Relaxed structures from a DFT study of Al on Si's site at the Si core of the basal 30° Shockley partial in SiC (P63mc)

They can include metastable forms and reference structures, such as a clean host or a free molecule. Learned potentials proposed many of the starting structures, and made any amorphous part.

The defect in the dipole's cell (AlC448Si447, charge +1), relaxed in r2SCAN:
896
Lattice="19.1785 -20.1684 -0.681 18.2296 20.1684 0.7312 0 0 12.3107" pbc="T T T"
C 20.717 -0.311 0.027
Si 11.869 0.265 0.049
Si 17.146 0.312 0.04
Si 20.82 -2.2 0.144
C 15.397 -0.33 0.092
C 17.273 -17.957 0.18
Si 20.838 -17.332 0.188
C 20.889 -15.442 0.243
C 20.898 -5.353 0.247
Si 19.105 -4.729 0.234
C 19.056 -2.833 0.165
C 24.452 -2.792 0.202
Si 15.492 -2.219 0.197
Si 26.241 -2.163 0.241
C 15.555 -15.433 0.276
Si 19.117 -14.808 0.253
C 19.142 -12.913 0.286
C 24.503 -12.928 0.311
Si 15.588 -12.285 0.32
Si 20.927 -12.29 0.288
C 15.594 -10.403 0.323
C 20.933 -10.399 0.301
Si 17.371 -9.771 0.301
Si 22.715 -9.766 0.323
C 17.363 -7.879 0.286
C 22.706 -7.863 0.318
Si 15.583 -7.26 0.3
Si 20.919 -7.246 0.286
C 15.563 -5.375 0.274
Si 13.782 -4.755 0.313
Si 24.478 -4.7 0.286
C 13.743 -2.862 0.278
Si 10.25 -2.318 0.338
C 13.808 -12.902 0.36
C 10.258 -10.39 0.427
C 26.289 -10.405 0.383
Si 12.038 -9.772 0.375
Si 28.072 -9.773 0.448
C 12.034 -7.892 0.356
Si 10.254 -7.284 0.418
Si 26.285 -7.22 0.392
C 10.25 -5.413 0.422
C 26.282 -5.305 0.362
C 28.068 -7.858 0.473
Si 8.479 -4.784 0.495
Si 29.893 -4.708 0.532
C 8.487 -2.906 0.534
C 31.671 -5.351 0.586
C 29.933 -2.805 0.58
Si 4.999 -2.221 0.647
Si 8.668 0.247 0.591
C 3.219 -2.844 0.66
Si 31.751 -2.194 0.669
C 5.074 -0.328 0.745
C 31.869 -0.294 0.797
Si 3.326 0.312 0.771
Si 35.425 0.322 0.822
Si 30.143 0.368 0.877
C 3.426 2.202 0.868
Si 7.051 2.786 0.935
Si 33.748 2.849 0.947
C 8.848 2.114 0.988
C 30.212 2.25 1.007
C 7.091 4.684 0.993
Si 5.305 5.337 0.961
Si 7.113 7.857 1.038
Si 10.699 5.295 1.121
Si 32.024 5.38 1.062
C 10.691 7.211 1.122
Si 28.493 2.952 1.167
C 28.487 4.81 1.156
C 26.71 7.297 1.236
Si 12.474 7.851 1.205
Si 28.488 7.909 1.172
C 12.465 9.753 1.213
Si 24.926 10.402 1.229
C 24.929 12.281 1.223
Si 12.473 12.919 1.242
C 24.996 2.261 1.34
C 12.499 4.683 1.259
C 23.182 4.756 1.332
Si 16.078 5.35 1.331
Si 21.402 5.376 1.35
Si 26.709 5.423 1.251
C 16.054 7.246 1.284
C 21.384 7.266 1.313
Si 17.828 7.877 1.306
Si 23.153 7.901 1.288
C 17.819 9.766 1.292
C 23.15 9.778 1.267
Si 14.249 10.388 1.259
Si 19.597 10.4 1.293
C 14.253 12.291 1.277
C 19.603 12.293 1.298
Si 17.828 12.915 1.305
Si 23.159 12.91 1.269
C 17.852 14.805 1.333
C 23.174 14.792 1.299
Si 16.082 15.437 1.33
Si 21.41 15.431 1.333
C 14.343 2.19 1.427
C 19.708 2.216 1.439
Si 12.525 2.785 1.356
Si 17.917 2.838 1.435
Si 23.217 2.872 1.39
C 17.867 4.726 1.364
C 16.131 17.334 1.387
Si 17.924 17.963 1.408
C 23.362 -0.296 1.548
Si 19.807 0.321 1.548
Si 25.089 0.374 1.52
C 18.003 19.859 1.485
C 18.062 -0.322 1.583
Si 14.453 0.298 1.605
C 19.932 -17.959 1.712
Si 18.171 -17.327 1.728
C 16.395 -2.846 1.736
C 21.734 -2.822 1.704
Si 18.151 -2.21 1.692
Si 23.503 -2.187 1.708
C 12.665 -0.352 1.697
C 18.217 -15.439 1.785
Si 16.451 -14.802 1.816
Si 21.795 -14.816 1.792
C 16.473 -12.912 1.85
C 21.82 -12.917 1.825
Si 18.254 -12.289 1.83
Si 23.608 -12.296 1.848
C 18.261 -10.401 1.838
Si 20.04 -9.769 1.837
C 14.695 -7.88 1.847
C 20.031 -7.872 1.826
Si 18.248 -7.253 1.818
C 18.226 -5.365 1.784
C 23.581 -5.34 1.821
Si 16.442 -4.739 1.795
Si 21.782 -4.721 1.78
C 27.198 -2.737 1.841
Si 12.829 -2.234 1.809
Si 12.926 -12.272 1.91
C 12.928 -10.397 1.905
C 23.61 -10.398 1.868
Si 14.704 -9.77 1.865
Si 25.394 -9.765 1.913
C 25.388 -7.852 1.92
Si 12.914 -7.264 1.883
Si 23.597 -7.237 1.861
C 12.895 -5.379 1.868
Si 11.114 -4.757 1.944
Si 27.187 -4.67 1.912
Si 9.365 -9.772 1.975
C 9.363 -7.898 1.962
Si 7.59 -7.274 2.022
Si 28.966 -7.23 2.029
C 7.598 -5.4 2.045
C 28.974 -5.321 2.043
C 11.068 -2.832 1.951
Si 5.839 -4.749 2.103
Si 32.58 -4.724 2.148
Si 7.666 -2.259 2.116
Si 29.041 -2.167 2.116
C 5.876 -2.856 2.16
C 32.627 -2.823 2.208
Si 2.349 -2.209 2.21
C 7.827 -0.367 2.194
Si 34.431 -2.202 2.251
C 2.42 -0.314 2.287
C 29.254 -0.304 2.34
C 34.516 -0.306 2.346
Si 0.669 0.319 2.307
Si 6.027 0.287 2.274
Si 32.762 0.333 2.371
C 6.126 2.174 2.441
Si 4.346 2.819 2.425
C 32.848 2.221 2.479
C 4.396 4.712 2.483
Si 9.782 2.726 2.619
Si 31.104 2.872 2.551
C 9.793 4.645 2.624
C 31.127 4.755 2.605
Si 8.002 5.308 2.557
C 8.009 7.22 2.583
C 27.6 2.417 2.707
Si 29.371 5.42 2.69
C 29.376 7.294 2.7
Si 9.794 7.847 2.651
C 9.788 9.754 2.677
Si 11.57 10.389 2.743
Al 27.615 0.524 2.795
Si 25.841 2.94 2.847
C 25.817 4.806 2.81
Si 13.396 5.328 2.8
C 13.377 7.23 2.76
C 24.041 7.288 2.826
Si 15.155 7.866 2.811
Si 20.493 7.887 2.849
Si 25.816 7.908 2.781
C 15.144 9.759 2.805
C 20.486 9.772 2.831
C 25.816 9.779 2.76
Si 16.926 10.394 2.828
Si 22.262 10.405 2.811
C 11.57 12.299 2.767
C 16.931 12.292 2.839
C 22.268 12.292 2.811
Si 15.153 12.914 2.826
Si 20.495 12.916 2.837
C 11.609 2.135 2.898
C 22.355 2.229 2.946
C 15.193 4.713 2.87
C 20.528 4.737 2.901
Si 18.744 5.362 2.895
Si 24.047 5.408 2.855
C 18.722 7.256 2.853
C 15.176 14.809 2.854
C 20.516 14.802 2.866
Si 18.749 15.436 2.882
C 18.794 17.33 2.937
C 17.04 2.206 2.983
Si 15.24 2.824 2.955
Si 20.574 2.849 2.964
C 15.406 -0.334 3.137
C 20.701 -0.314 3.105
C 25.945 -0.3 3.084
Si 17.151 0.31 3.097
Si 22.443 0.335 3.07
C 19.05 -2.835 3.245
Si 20.813 -2.202 3.223
C 17.271 -17.956 3.256
Si 20.839 -17.333 3.263
C 20.889 -15.442 3.32
Si 19.117 -14.808 3.33
C 15.564 -5.375 3.348
C 20.896 -5.356 3.325
Si 19.104 -4.73 3.312
C 13.744 -2.867 3.335
C 24.428 -2.814 3.28
Si 15.492 -2.222 3.262
Si 26.203 -2.148 3.31
Si 11.794 0.255 3.298
C 15.554 -15.433 3.352
C 13.808 -12.901 3.437
C 19.142 -12.913 3.364
C 24.501 -12.925 3.389
Si 15.588 -12.285 3.396
Si 20.927 -12.29 3.365
C 15.594 -10.402 3.398
C 20.933 -10.399 3.379
Si 17.371 -9.771 3.378
Si 22.715 -9.767 3.401
C 12.034 -7.891 3.433
C 17.363 -7.879 3.361
C 22.706 -7.865 3.397
Si 15.584 -7.26 3.377
Si 20.918 -7.247 3.364
C 26.277 -5.308 3.44
Si 13.784 -4.757 3.385
Si 24.468 -4.707 3.364
C 10.258 -10.388 3.505
C 26.289 -10.406 3.461
Si 12.038 -9.771 3.451
Si 28.072 -9.772 3.526
Si 10.254 -7.285 3.486
Si 26.284 -7.22 3.47
C 10.249 -5.415 3.492
C 28.067 -7.858 3.55
Si 8.477 -4.79 3.584
Si 29.89 -4.703 3.615
C 8.475 -2.917 3.645
Si 10.23 -2.316 3.598
C 31.669 -5.348 3.665
C 3.22 -2.844 3.732
C 29.926 -2.798 3.671
Si 5 -2.221 3.716
Si 31.743 -2.192 3.753
C 5.083 -0.327 3.788
Si 3.33 0.312 3.828
Si 8.595 0.262 3.84
C 31.852 -0.294 3.899
Si 35.423 0.322 3.899
Si 30.112 0.363 3.95
C 3.429 2.202 3.942
Si 7.037 2.802 4.02
Si 33.745 2.849 4.024
Si 5.301 5.342 4.039
C 8.813 2.138 4.085
C 30.202 2.249 4.087
C 7.083 4.694 4.073
Si 32.023 5.381 4.139
Si 7.112 7.857 4.116
C 10.22 -0.507 4.161
Si 28.475 2.958 4.223
C 28.488 4.82 4.249
Si 10.701 5.295 4.196
C 10.692 7.211 4.199
C 12.505 4.688 4.331
Si 26.709 5.427 4.326
C 26.709 7.301 4.314
Si 12.474 7.851 4.282
Si 28.488 7.911 4.25
C 12.466 9.753 4.291
C 23.15 9.779 4.345
Si 14.249 10.389 4.337
Si 24.926 10.403 4.306
C 24.93 12.283 4.3
Si 12.472 12.921 4.32
Si 23.159 12.911 4.345
C 24.987 2.258 4.41
Si 12.539 2.796 4.428
C 17.866 4.725 4.442
C 23.179 4.757 4.409
Si 16.076 5.348 4.409
Si 21.401 5.377 4.428
C 16.053 7.245 4.362
C 21.383 7.267 4.391
Si 17.828 7.877 4.384
Si 23.152 7.902 4.366
C 17.818 9.766 4.37
Si 19.597 10.4 4.371
C 14.252 12.292 4.355
C 19.603 12.293 4.376
Si 17.828 12.915 4.383
C 17.852 14.805 4.411
C 23.174 14.793 4.372
Si 16.081 15.437 4.407
Si 21.41 15.432 4.408
C 14.36 2.191 4.499
C 19.705 2.215 4.519
Si 17.915 2.836 4.514
Si 23.216 2.871 4.464
C 16.13 17.334 4.463
Si 17.923 17.963 4.485
C 23.327 -0.297 4.628
Si 19.796 0.319 4.629
Si 25.056 0.359 4.556
C 18.001 19.859 4.563
C 18.043 -0.321 4.665
Si 14.539 0.297 4.668
C 19.935 -17.96 4.788
Si 18.172 -17.328 4.804
C 16.384 -2.843 4.815
C 21.725 -2.827 4.783
Si 18.143 -2.21 4.771
Si 23.49 -2.186 4.78
C 12.85 -0.367 4.754
C 18.217 -15.439 4.862
Si 16.451 -14.802 4.892
Si 21.792 -14.812 4.87
C 16.472 -12.911 4.927
C 21.818 -12.914 4.903
Si 18.254 -12.289 4.908
Si 23.607 -12.296 4.927
C 18.26 -10.401 4.916
C 23.61 -10.398 4.947
Si 14.709 -9.774 4.943
Si 20.04 -9.769 4.915
C 14.707 -7.892 4.925
C 20.03 -7.872 4.904
Si 18.247 -7.253 4.896
Si 23.596 -7.238 4.941
C 12.929 -5.418 4.946
C 18.223 -5.364 4.862
C 23.578 -5.343 4.903
Si 16.436 -4.738 4.874
Si 21.779 -4.723 4.859
C 27.185 -2.739 4.909
Si 12.875 -2.261 4.883
Si 12.927 -12.268 4.988
C 12.93 -10.393 4.982
Si 25.394 -9.765 4.991
C 9.366 -7.89 5.04
C 25.388 -7.852 4.999
Si 12.931 -7.284 4.961
Si 11.155 -4.837 5.018
Si 27.183 -4.669 4.986
C 11.169 -3.008 5.021
Si 9.366 -9.768 5.053
Si 7.588 -7.276 5.101
Si 28.965 -7.23 5.106
C 7.59 -5.405 5.125
C 28.971 -5.322 5.121
Si 5.829 -4.755 5.181
Si 32.582 -4.725 5.225
C 5.844 -2.869 5.24
Si 7.603 -2.251 5.197
Si 29.011 -2.157 5.201
C 32.633 -2.826 5.283
Si 2.356 -2.209 5.287
Si 34.433 -2.202 5.327
C 7.616 -0.358 5.294
C 2.438 -0.313 5.362
C 34.523 -0.305 5.42
Si 0.677 0.318 5.382
Si 5.93 0.303 5.365
Si 32.774 0.335 5.445
C 29.138 -0.255 5.457
C 6.102 2.188 5.522
Si 4.335 2.831 5.505
C 32.848 2.223 5.555
Si 31.101 2.871 5.623
C 4.389 4.72 5.561
Si 8.004 5.308 5.634
Si 9.801 2.739 5.687
C 9.798 4.652 5.701
C 31.128 4.756 5.682
C 8.009 7.221 5.661
Si 9.794 7.846 5.729
C 27.588 2.378 5.776
Si 29.377 5.433 5.764
C 13.375 7.228 5.839
C 29.38 7.304 5.779
C 9.788 9.754 5.755
C 25.817 9.782 5.838
Si 11.57 10.39 5.82
C 11.569 12.3 5.844
C 10.246 -0.515 5.9
Si 25.831 2.935 5.91
C 25.821 4.801 5.885
Si 13.394 5.325 5.882
Si 24.048 5.406 5.93
C 18.722 7.256 5.93
C 24.042 7.287 5.903
Si 15.154 7.865 5.889
Si 20.493 7.887 5.927
Si 25.817 7.911 5.858
C 15.144 9.759 5.883
C 20.487 9.772 5.909
Si 16.926 10.394 5.906
Si 22.262 10.406 5.889
C 16.931 12.291 5.917
C 22.269 12.293 5.888
Si 15.153 12.914 5.903
Si 20.496 12.916 5.915
C 15.177 14.808 5.931
C 20.518 14.803 5.944
C 11.64 2.154 5.958
C 22.358 2.23 6.027
Si 15.236 2.823 6.036
Si 20.575 2.849 6.043
C 15.191 4.713 5.951
C 20.528 4.736 5.979
Si 18.745 5.362 5.973
Si 18.751 15.437 5.959
C 18.798 17.331 6.014
C 25.937 -0.286 6.09
Si 22.44 0.335 6.146
Si 27.576 0.559 6.137
C 17.038 2.206 6.066
C 15.399 -0.33 6.249
C 20.7 -0.314 6.189
Si 11.87 0.265 6.204
Si 17.148 0.311 6.197
C 17.272 -17.956 6.333
Si 20.837 -17.332 6.342
C 19.05 -2.835 6.323
Si 20.812 -2.203 6.301
C 15.555 -15.433 6.43
C 20.888 -15.442 6.398
Si 19.116 -14.808 6.408
C 19.142 -12.913 6.441
Si 20.927 -12.29 6.444
C 17.363 -7.879 6.441
Si 20.918 -7.247 6.443
C 15.564 -5.375 6.43
C 20.895 -5.356 6.405
Si 19.103 -4.731 6.39
Si 24.469 -4.704 6.44
C 13.744 -2.862 6.434
C 24.427 -2.805 6.354
Si 15.492 -2.219 6.353
Si 26.201 -2.145 6.369
C 13.808 -12.901 6.515
C 24.503 -12.928 6.467
Si 15.588 -12.285 6.476
C 15.594 -10.402 6.478
C 20.933 -10.399 6.457
C 26.289 -10.406 6.539
Si 12.038 -9.771 6.53
Si 17.371 -9.771 6.456
Si 22.714 -9.766 6.479
C 12.034 -7.891 6.512
C 22.705 -7.865 6.476
Si 15.584 -7.26 6.455
Si 26.284 -7.218 6.548
C 26.278 -5.304 6.518
Si 13.783 -4.755 6.469
Si 10.251 -2.318 6.493
C 10.258 -10.388 6.583
Si 28.071 -9.772 6.603
C 28.067 -7.858 6.628
Si 10.254 -7.284 6.573
C 10.25 -5.413 6.577
C 31.671 -5.349 6.741
Si 8.479 -4.784 6.651
Si 29.894 -4.702 6.686
C 8.487 -2.906 6.69
C 29.935 -2.797 6.737
Si 8.668 0.248 6.746
C 3.219 -2.844 6.815
Si 4.999 -2.221 6.802
Si 31.753 -2.193 6.824
C 5.074 -0.327 6.9
Si 3.326 0.312 6.926
C 31.876 -0.295 6.962
Si 35.425 0.322 6.974
Si 30.145 0.355 7.024
C 3.426 2.202 7.023
C 8.849 2.114 7.144
Si 7.052 2.786 7.091
Si 33.746 2.849 7.099
C 7.091 4.684 7.149
Si 5.305 5.337 7.116
C 30.204 2.248 7.162
Si 32.023 5.38 7.215
Si 7.113 7.857 7.194
Si 28.486 2.981 7.289
C 28.492 4.832 7.317
Si 10.699 5.295 7.277
C 10.691 7.211 7.278
Si 28.489 7.911 7.328
C 12.499 4.683 7.415
Si 26.711 5.427 7.4
C 16.054 7.246 7.44
C 26.71 7.3 7.39
Si 12.474 7.851 7.36
Si 23.153 7.9 7.444
C 12.465 9.753 7.369
C 17.819 9.766 7.447
C 23.15 9.778 7.423
Si 14.249 10.389 7.415
Si 19.597 10.4 7.448
Si 24.926 10.402 7.385
C 14.253 12.291 7.432
C 24.929 12.282 7.379
Si 12.473 12.921 7.397
Si 23.159 12.91 7.425
C 25.001 2.255 7.49
Si 12.525 2.785 7.512
Si 23.221 2.869 7.542
C 17.867 4.726 7.52
C 23.184 4.754 7.487
Si 16.078 5.35 7.486
Si 21.403 5.375 7.505
C 21.385 7.265 7.469
Si 17.828 7.877 7.462
C 19.604 12.293 7.453
Si 17.828 12.915 7.46
C 17.852 14.805 7.488
C 23.174 14.792 7.454
Si 16.082 15.437 7.484
Si 21.41 15.432 7.488
C 16.131 17.334 7.54
Si 25.07 0.36 7.627
C 14.343 2.189 7.582
C 19.708 2.216 7.598
Si 17.918 2.838 7.592
Si 17.924 17.964 7.561
C 18.003 19.859 7.638
C 18.062 -0.322 7.745
C 23.347 -0.299 7.713
Si 19.807 0.321 7.71
Si 14.454 0.298 7.761
C 19.932 -17.959 7.866
Si 18.171 -17.328 7.882
C 18.217 -15.439 7.94
Si 21.795 -14.816 7.947
C 18.226 -5.365 7.941
Si 21.78 -4.721 7.937
C 16.395 -2.846 7.893
C 21.73 -2.824 7.862
Si 18.15 -2.211 7.85
Si 23.499 -2.187 7.859
C 12.665 -0.352 7.852
Si 16.451 -14.803 7.97
C 16.473 -12.912 8.005
C 21.82 -12.917 7.98
Si 18.254 -12.289 7.986
Si 23.608 -12.296 8.004
C 18.261 -10.401 7.994
C 23.611 -10.398 8.024
Si 14.704 -9.769 8.021
Si 20.04 -9.768 7.994
C 14.696 -7.88 8.003
C 20.031 -7.872 7.983
Si 12.914 -7.264 8.039
Si 18.248 -7.253 7.974
Si 23.597 -7.235 8.019
C 12.895 -5.379 8.024
C 23.581 -5.337 7.981
Si 16.441 -4.739 7.952
C 27.206 -2.721 7.981
Si 12.829 -2.234 7.965
Si 12.927 -12.271 8.066
C 12.929 -10.396 8.06
Si 9.365 -9.772 8.131
Si 25.394 -9.764 8.068
C 9.363 -7.898 8.118
C 25.388 -7.851 8.076
Si 11.114 -4.757 8.1
Si 27.19 -4.662 8.06
C 11.068 -2.832 8.107
Si 7.59 -7.274 8.178
Si 28.966 -7.229 8.183
C 7.598 -5.4 8.2
C 28.975 -5.319 8.196
Si 5.839 -4.749 8.259
Si 32.583 -4.725 8.302
C 5.876 -2.856 8.316
Si 7.666 -2.259 8.271
Si 29.053 -2.166 8.278
C 7.827 -0.367 8.349
C 32.632 -2.825 8.362
Si 2.349 -2.209 8.365
Si 34.435 -2.202 8.405
C 2.42 -0.314 8.442
Si 6.026 0.287 8.429
C 34.526 -0.306 8.5
Si 0.669 0.319 8.461
Si 32.775 0.332 8.526
Si 27.649 0.554 8.511
C 29.286 -0.292 8.57
C 6.126 2.174 8.597
C 32.851 2.221 8.632
Si 4.346 2.819 8.58
C 4.396 4.712 8.639
Si 31.107 2.871 8.699
Si 8.002 5.308 8.713
C 8.009 7.22 8.738
Si 9.782 2.726 8.774
C 9.793 4.645 8.78
C 31.129 4.754 8.76
Si 29.376 5.425 8.844
Si 9.794 7.847 8.806
C 9.788 9.754 8.832
C 27.629 2.373 8.862
C 13.377 7.23 8.915
C 29.378 7.298 8.859
Si 25.818 7.907 8.936
C 25.816 9.778 8.916
Si 11.57 10.39 8.898
C 11.57 12.3 8.922
Si 25.857 2.928 8.989
C 15.193 4.713 9.026
C 25.831 4.794 8.961
Si 13.396 5.328 8.956
Si 24.054 5.401 9.008
C 18.723 7.255 9.008
C 24.045 7.283 8.981
Si 15.155 7.865 8.966
Si 20.494 7.886 9.005
C 15.145 9.759 8.96
C 20.487 9.771 8.986
Si 16.926 10.394 8.983
Si 22.262 10.404 8.966
C 16.932 12.291 8.994
C 22.268 12.291 8.966
Si 15.153 12.914 8.981
Si 20.496 12.915 8.993
C 15.178 14.808 9.008
C 20.516 14.802 9.022
Si 18.75 15.436 9.037
C 11.609 2.135 9.053
C 17.04 2.206 9.139
C 22.363 2.23 9.104
Si 15.24 2.824 9.111
Si 20.577 2.849 9.121
C 20.53 4.736 9.057
Si 18.746 5.362 9.051
C 18.794 17.33 9.091
C 26.077 -0.244 9.199
Si 22.458 0.338 9.23
C 15.406 -0.334 9.294
C 20.714 -0.311 9.273
Si 17.15 0.311 9.255
C 17.273 -17.957 9.411
Si 20.839 -17.333 9.418
C 19.055 -2.833 9.403
C 24.453 -2.788 9.429
Si 15.492 -2.222 9.419
Si 20.818 -2.201 9.382
C 15.556 -15.433 9.508
C 20.889 -15.443 9.476
Si 19.117 -14.808 9.485
C 19.142 -12.913 9.519
C 24.501 -12.925 9.544
Si 20.928 -12.29 9.521
C 20.933 -10.399 9.535
Si 17.371 -9.771 9.533
C 17.363 -7.879 9.517
Si 15.584 -7.26 9.532
Si 20.918 -7.246 9.521
C 15.564 -5.375 9.504
C 20.897 -5.353 9.483
Si 13.783 -4.757 9.541
Si 19.105 -4.729 9.469
Si 24.479 -4.695 9.516
C 13.744 -2.867 9.491
Si 26.239 -2.131 9.451
Si 11.793 0.255 9.453
C 13.808 -12.901 9.593
Si 15.589 -12.285 9.552
C 15.594 -10.403 9.553
C 26.289 -10.405 9.616
Si 12.038 -9.772 9.606
Si 22.715 -9.766 9.557
C 12.034 -7.892 9.589
C 22.706 -7.863 9.554
Si 10.254 -7.285 9.641
Si 26.286 -7.218 9.623
C 10.249 -5.415 9.648
C 26.283 -5.302 9.592
C 10.258 -10.389 9.661
Si 28.072 -9.772 9.681
C 28.068 -7.858 9.704
Si 8.477 -4.789 9.739
C 31.674 -5.352 9.819
Si 29.896 -4.711 9.766
C 8.475 -2.917 9.8
C 29.94 -2.81 9.822
Si 10.23 -2.316 9.753
C 3.22 -2.844 9.887
Si 5 -2.221 9.871
Si 31.758 -2.194 9.908
C 5.083 -0.327 9.944
Si 3.33 0.312 9.983
Si 8.595 0.262 9.995
C 31.883 -0.296 10.056
Si 35.428 0.322 10.055
Si 30.154 0.359 10.093
C 3.429 2.201 10.098
C 8.813 2.138 10.24
C 30.223 2.242 10.245
Si 7.037 2.802 10.176
Si 33.748 2.85 10.178
C 7.083 4.694 10.228
Si 5.301 5.342 10.194
C 10.219 -0.507 10.316
Si 32.025 5.38 10.293
Si 7.112 7.857 10.272
Si 28.507 2.946 10.365
C 28.491 4.805 10.402
Si 10.701 5.295 10.351
C 10.692 7.211 10.354
Si 12.474 7.851 10.437
Si 28.489 7.91 10.407
C 12.466 9.753 10.446
C 12.505 4.688 10.486
Si 26.714 5.419 10.48
C 16.053 7.245 10.518
C 21.386 7.266 10.546
C 26.712 7.294 10.469
Si 17.828 7.876 10.539
Si 23.155 7.899 10.521
C 17.818 9.765 10.525
C 23.151 9.777 10.501
Si 14.25 10.388 10.492
Si 19.597 10.4 10.526
Si 24.927 10.402 10.462
C 14.254 12.29 10.51
C 19.603 12.293 10.531
C 24.93 12.282 10.455
Si 12.474 12.919 10.475
Si 17.828 12.915 10.538
Si 23.159 12.91 10.5
C 23.174 14.793 10.527
C 25.008 2.269 10.564
Si 12.538 2.796 10.583
Si 23.221 2.873 10.619
C 17.866 4.725 10.597
C 23.186 4.755 10.564
Si 16.076 5.348 10.564
Si 21.404 5.376 10.583
C 17.852 14.805 10.567
Si 16.082 15.437 10.563
Si 21.41 15.432 10.564
C 16.132 17.334 10.619
Si 17.924 17.963 10.64
Si 25.124 0.394 10.691
C 14.359 2.191 10.654
C 19.707 2.215 10.674
Si 17.915 2.836 10.669
C 18.004 19.859 10.719
C 18.046 -0.32 10.821
C 23.398 -0.291 10.79
Si 14.538 0.298 10.823
Si 19.801 0.321 10.787
C 19.935 -17.961 10.944
C 21.744 -2.818 10.938
Si 18.145 -2.209 10.927
Si 23.517 -2.183 10.937
C 12.849 -0.367 10.909
Si 18.172 -17.329 10.961
C 18.218 -15.44 11.018
Si 16.451 -14.803 11.048
Si 21.792 -14.812 11.026
C 18.223 -5.363 11.018
Si 16.437 -4.737 11.029
Si 21.786 -4.718 11.014
C 16.385 -2.842 10.971
Si 12.874 -2.261 11.039
C 16.472 -12.911 11.083
C 21.818 -12.914 11.058
Si 12.927 -12.271 11.143
Si 18.254 -12.289 11.063
Si 23.608 -12.296 11.082
C 12.929 -10.396 11.138
C 18.26 -10.401 11.071
C 23.611 -10.398 11.102
Si 14.709 -9.775 11.098
Si 20.04 -9.769 11.071
Si 25.395 -9.764 11.146
C 14.706 -7.893 11.08
C 20.03 -7.872 11.06
Si 12.931 -7.285 11.117
Si 18.246 -7.252 11.051
Si 23.599 -7.233 11.095
C 12.929 -5.418 11.101
C 23.586 -5.333 11.056
Si 27.188 -4.671 11.139
C 27.2 -2.734 11.065
Si 9.366 -9.768 11.209
C 9.365 -7.89 11.196
C 25.389 -7.85 11.153
Si 11.155 -4.837 11.174
C 11.168 -3.008 11.176
Si 7.588 -7.276 11.256
Si 28.966 -7.233 11.261
C 7.59 -5.405 11.28
C 28.974 -5.325 11.274
Si 5.829 -4.755 11.337
Si 29.031 -2.184 11.345
Si 32.584 -4.727 11.381
C 5.844 -2.869 11.395
C 32.636 -2.829 11.441
Si 7.603 -2.251 11.353
Si 2.356 -2.209 11.443
C 7.615 -0.358 11.449
Si 34.437 -2.202 11.484
C 2.438 -0.314 11.519
Si 0.677 0.317 11.539
Si 5.929 0.303 11.52
C 29.188 -0.28 11.579
C 34.532 -0.307 11.579
Si 32.787 0.334 11.601
C 6.102 2.188 11.677
C 32.856 2.222 11.712
Si 4.335 2.831 11.66
C 4.389 4.72 11.717
Si 9.801 2.739 11.842
Si 31.113 2.873 11.78
C 31.131 4.755 11.838
Si 8.004 5.308 11.789
C 8.009 7.221 11.816
Si 27.632 0.54 11.923
C 27.608 2.336 11.934
C 9.798 4.652 11.857
Si 29.377 5.423 11.921
C 29.379 7.296 11.934
Si 9.794 7.846 11.884
C 9.788 9.754 11.91
C 25.83 4.79 12.043
Si 13.394 5.325 12.037
C 13.375 7.228 11.994
Si 15.154 7.864 12.044
Si 25.819 7.907 12.013
C 15.144 9.758 12.038
C 25.817 9.78 11.993
Si 11.571 10.389 11.975
Si 22.262 10.405 12.043
C 11.57 12.299 11.999
C 22.269 12.293 12.043
C 10.245 -0.515 12.055
C 11.639 2.154 12.113
Si 25.832 2.928 12.083
C 15.191 4.713 12.107
C 20.53 4.736 12.133
Si 18.746 5.362 12.128
Si 24.052 5.401 12.088
C 18.723 7.256 12.085
C 24.046 7.283 12.059
Si 20.494 7.887 12.082
C 20.487 9.772 12.063
Si 16.926 10.394 12.061
C 16.932 12.291 12.072
Si 15.154 12.913 12.058
Si 20.496 12.916 12.07
C 15.179 14.807 12.087
C 20.518 14.803 12.099
Si 18.751 15.436 12.115
C 17.037 2.206 12.22
C 22.364 2.231 12.178
Si 15.236 2.823 12.191
Si 20.577 2.849 12.197
C 18.798 17.331 12.17
C 26.071 -0.261 12.331
Si 22.464 0.339 12.302
